Relaxed structures: Bi(0001) on Mg-ended KMgF3(001) (cubic perovskite structure)

The metal film is strained to fit the substrate, and the learned potential PET-MAD placed it. DFT then relaxed the substrate's upper half and the film's two nearest planes, with the rest of the film rigid.

The substrate's slab alone (63 F, 21 K and 21 Mg atoms), relaxed in r2SCAN+rVV10:
105
Lattice="3.9621 7.9243 0 -11.8864 3.9621 0 0 0 34.1193" pbc="T T F"
F -5.943 1.981 5.5
F -1.981 1.981 5.5
F -9.905 5.943 5.5
F -5.943 5.943 5.5
F -1.981 5.943 5.5
F 1.981 5.943 5.5
F -5.943 9.905 5.5
K 0 0 5.567
K -7.924 3.962 5.567
K -3.962 3.962 5.567
K 0.001 3.962 5.567
K -7.924 7.924 5.567
K -3.962 7.924 5.567
K 0.001 7.924 5.567
Mg -5.943 1.981 7.466
F -3.962 1.981 7.494
Mg -1.981 1.981 7.466
F 0 1.981 7.494
F -9.905 3.962 7.494
F -5.943 3.962 7.494
F -1.981 3.962 7.494
F 1.981 3.962 7.494
Mg -9.905 5.943 7.466
F -7.924 5.943 7.494
Mg -5.943 5.943 7.466
F -3.962 5.943 7.494
Mg -1.981 5.943 7.466
F 0 5.943 7.494
Mg 1.981 5.943 7.466
F -5.943 7.924 7.494
F -1.981 7.924 7.494
F 1.981 7.924 7.494
F -7.924 9.905 7.494
Mg -5.943 9.905 7.466
F -3.962 9.905 7.494
K 0 0 9.465
F -5.943 1.981 9.465
F -1.981 1.981 9.465
K -7.924 3.962 9.465
K -3.962 3.962 9.465
K 0 3.962 9.465
F -9.905 5.943 9.465
F -5.943 5.943 9.465
F -1.981 5.943 9.465
F 1.981 5.943 9.465
K -7.924 7.924 9.465
K -3.962 7.924 9.465
K 0 7.924 9.465
F -5.943 9.905 9.465
Mg -5.943 1.981 11.44
Mg -1.981 1.981 11.44
Mg -9.905 5.943 11.44
Mg -5.943 5.943 11.44
Mg -1.981 5.943 11.44
Mg 1.981 5.943 11.44
Mg -5.943 9.905 11.44
F -3.962 1.981 11.456
F 0 1.981 11.456
F -9.905 3.962 11.456
F -5.943 3.962 11.456
F -1.981 3.962 11.456
F 1.981 3.962 11.456
F -7.924 5.943 11.456
F -3.962 5.943 11.456
F 0 5.943 11.456
F -5.943 7.924 11.456
F -1.981 7.924 11.456
F 1.981 7.924 11.456
F -7.924 9.905 11.456
F -3.962 9.905 11.456
F -5.943 1.981 13.423
F -1.981 1.981 13.423
F -9.905 5.943 13.423
F -5.943 5.943 13.423
F -1.981 5.943 13.423
F 1.981 5.943 13.423
F -5.943 9.905 13.423
K 0 0 13.481
K -7.924 3.962 13.481
K -3.962 3.962 13.481
K 0 3.962 13.481
K -7.924 7.924 13.481
K -3.962 7.924 13.481
K 0 7.924 13.481
Mg -5.943 1.981 15.359
Mg -1.981 1.981 15.359
Mg -9.905 5.943 15.359
Mg -5.943 5.943 15.359
Mg -1.981 5.943 15.359
Mg 1.981 5.943 15.359
Mg -5.943 9.905 15.359
F -3.962 1.981 15.471
F 0 1.981 15.471
F -9.905 3.962 15.471
F -5.943 3.962 15.471
F -1.981 3.962 15.471
F 1.981 3.962 15.471
F -7.924 5.943 15.471
F -3.962 5.943 15.471
F 0 5.943 15.471
F -5.943 7.924 15.471
F -1.981 7.924 15.471
F 1.981 7.924 15.471
F -7.924 9.905 15.471
F -3.962 9.905 15.471

The strained film alone (36 Bi atoms), relaxed in r2SCAN+rVV10:
36
Lattice="3.9621 7.9243 0 -11.8864 3.9621 0 0 0 34.1193" pbc="T T F"
Bi -4.048 2.076 17.75
Bi 0.574 2.076 17.75
Bi -6.69 6.038 17.75
Bi -2.067 6.038 17.75
Bi 2.555 6.038 17.75
Bi -4.709 10 17.75
Bi -6.422 3.407 19.329
Bi -1.8 3.407 19.329
Bi -9.064 7.369 19.329
Bi -4.441 7.369 19.329
Bi 0.181 7.369 19.329
Bi -7.083 11.331 19.329
Bi -1.365 0.717 21.778
Bi -8.629 4.679 21.778
Bi -4.007 4.679 21.778
Bi 0.616 4.679 21.778
Bi -6.648 8.641 21.778
Bi -2.025 8.641 21.778
Bi -3.786 2.038 23.391
Bi 0.836 2.038 23.391
Bi -6.428 6 23.391
Bi -1.805 6 23.391
Bi 2.817 6 23.391
Bi -4.447 9.962 23.391
Bi -6.208 3.358 25.789
Bi -1.585 3.358 25.789
Bi -8.849 7.32 25.789
Bi -4.227 7.32 25.789
Bi 0.396 7.32 25.789
Bi -6.868 11.283 25.789
Bi -1.365 0.717 27.402
Bi -8.629 4.679 27.402
Bi -4.007 4.679 27.402
Bi 0.616 4.679 27.402
Bi -6.648 8.641 27.402
Bi -2.025 8.641 27.402
